Relaxed structures from a DFT study of the reaction SiH2Cl2* → SiHCl2* + H* on Co/Si-terminated CoSi(100) precovered with 8.5 Cl per nm²

They can include metastable forms and reference structures, such as a clean host or a free molecule. Learned potentials proposed many of the starting structures, and made any amorphous part.

A slab (Cl10Co48Si48), relaxed in rev-vdW-DF2 with the first 48 atoms held:
106
Lattice="12.4992 0 0 -3.1248 9.3744 0 0 0 27.5" pbc="T T F"
Co 0 2.219 6
Co 6.25 2.219 6
Co 3.125 5.344 6
Co 9.374 5.344 6
Co 0 8.469 6
Co 6.25 8.469 6
Si 0.983 0 6.055
Si 7.232 0 6.055
Si 4.107 3.125 6.055
Si 10.357 3.125 6.055
Si 0.983 6.25 6.055
Si 7.232 6.25 6.055
Si 4.687 0.58 6.874
Si 10.937 0.58 6.874
Co 2.468 1.562 6.929
Co 8.718 1.562 6.929
Si 1.562 3.704 6.874
Si 7.812 3.704 6.874
Co -0.657 4.687 6.929
Co 5.593 4.687 6.929
Si -1.562 6.829 6.874
Si 4.687 6.829 6.874
Co 2.468 7.812 6.929
Co 8.718 7.812 6.929
Co 4.687 2.468 8.21
Co 10.937 2.468 8.21
Co 1.562 5.593 8.21
Co 7.812 5.593 8.21
Co -1.562 8.718 8.21
Co 4.687 8.718 8.21
Si 0.58 1.562 8.264
Si 6.829 1.562 8.264
Si 3.704 4.687 8.264
Si 9.954 4.687 8.264
Si 0.58 7.812 8.264
Si 6.829 7.812 8.264
Co 5.344 0 9.138
Co 11.594 0 9.138
Si 3.125 0.983 9.084
Si 9.374 0.983 9.084
Co 2.219 3.125 9.138
Co 8.469 3.125 9.138
Si 0 4.107 9.084
Si 6.25 4.107 9.084
Co -0.906 6.25 9.138
Co 5.344 6.25 9.138
Si 3.125 7.232 9.084
Si 9.374 7.232 9.084
Co 0.009 2.217 10.422
Co 6.244 2.205 10.428
Co 9.396 5.336 10.396
Co 3.154 5.353 10.422
Co 0.021 8.489 10.416
Co 6.235 8.461 10.428
Si 0.975 0.017 10.471
Si 4.109 3.095 10.536
Si 10.367 3.096 10.484
Si 7.238 6.247 10.452
Si 0.994 6.255 10.468
Si 4.104 9.356 10.523
Co 8.756 1.542 11.284
Si 1.581 3.656 11.317
Si 7.834 3.678 11.291
Co -0.636 4.642 11.317
Co 5.606 4.645 11.325
Si -1.545 6.796 11.281
Si 4.722 6.792 11.319
Co 8.729 7.777 11.3
Si 10.889 0.541 11.38
Si 4.679 0.597 11.363
Co 2.515 1.536 11.367
Co 2.452 7.821 11.411
Co 1.577 5.57 12.531
Co 7.862 5.61 12.519
Co -1.582 8.703 12.522
Co 11.015 2.491 12.623
Si 6.944 1.533 12.683
Si 9.965 4.675 12.72
Si 0.522 7.812 12.749
Si 6.834 7.776 12.723
Co 4.637 8.63 12.693
Si 0.589 1.512 12.774
Co 4.806 2.503 12.77
Si 3.7 4.628 12.798
Co 8.569 3.048 13.439
Co -0.916 6.179 13.41
Co 5.247 0.014 13.535
Co 2.196 3.023 13.523
Si 0.098 4.05 13.542
Co 5.367 6.065 13.497
Si 3.182 7.016 13.507
Si 9.482 7.132 13.515
Co 8.473 9.29 13.459
Si 6.477 4.085 13.558
Si 2.95 0.796 13.771
Si 10.007 1.388 14.368
Cl 5.24 9.328 14.86
Cl 5.198 1.661 15.029
Cl 7.658 3.621 15.432
Cl -0.638 5.008 15.4
Cl 2.349 7.676 15.366
Cl 8.655 7.949 15.385
Cl 2.472 3.6 15.586
Cl 2.393 0.163 15.707
Cl 5.334 6.072 15.658
Cl 10.546 1.83 16.334
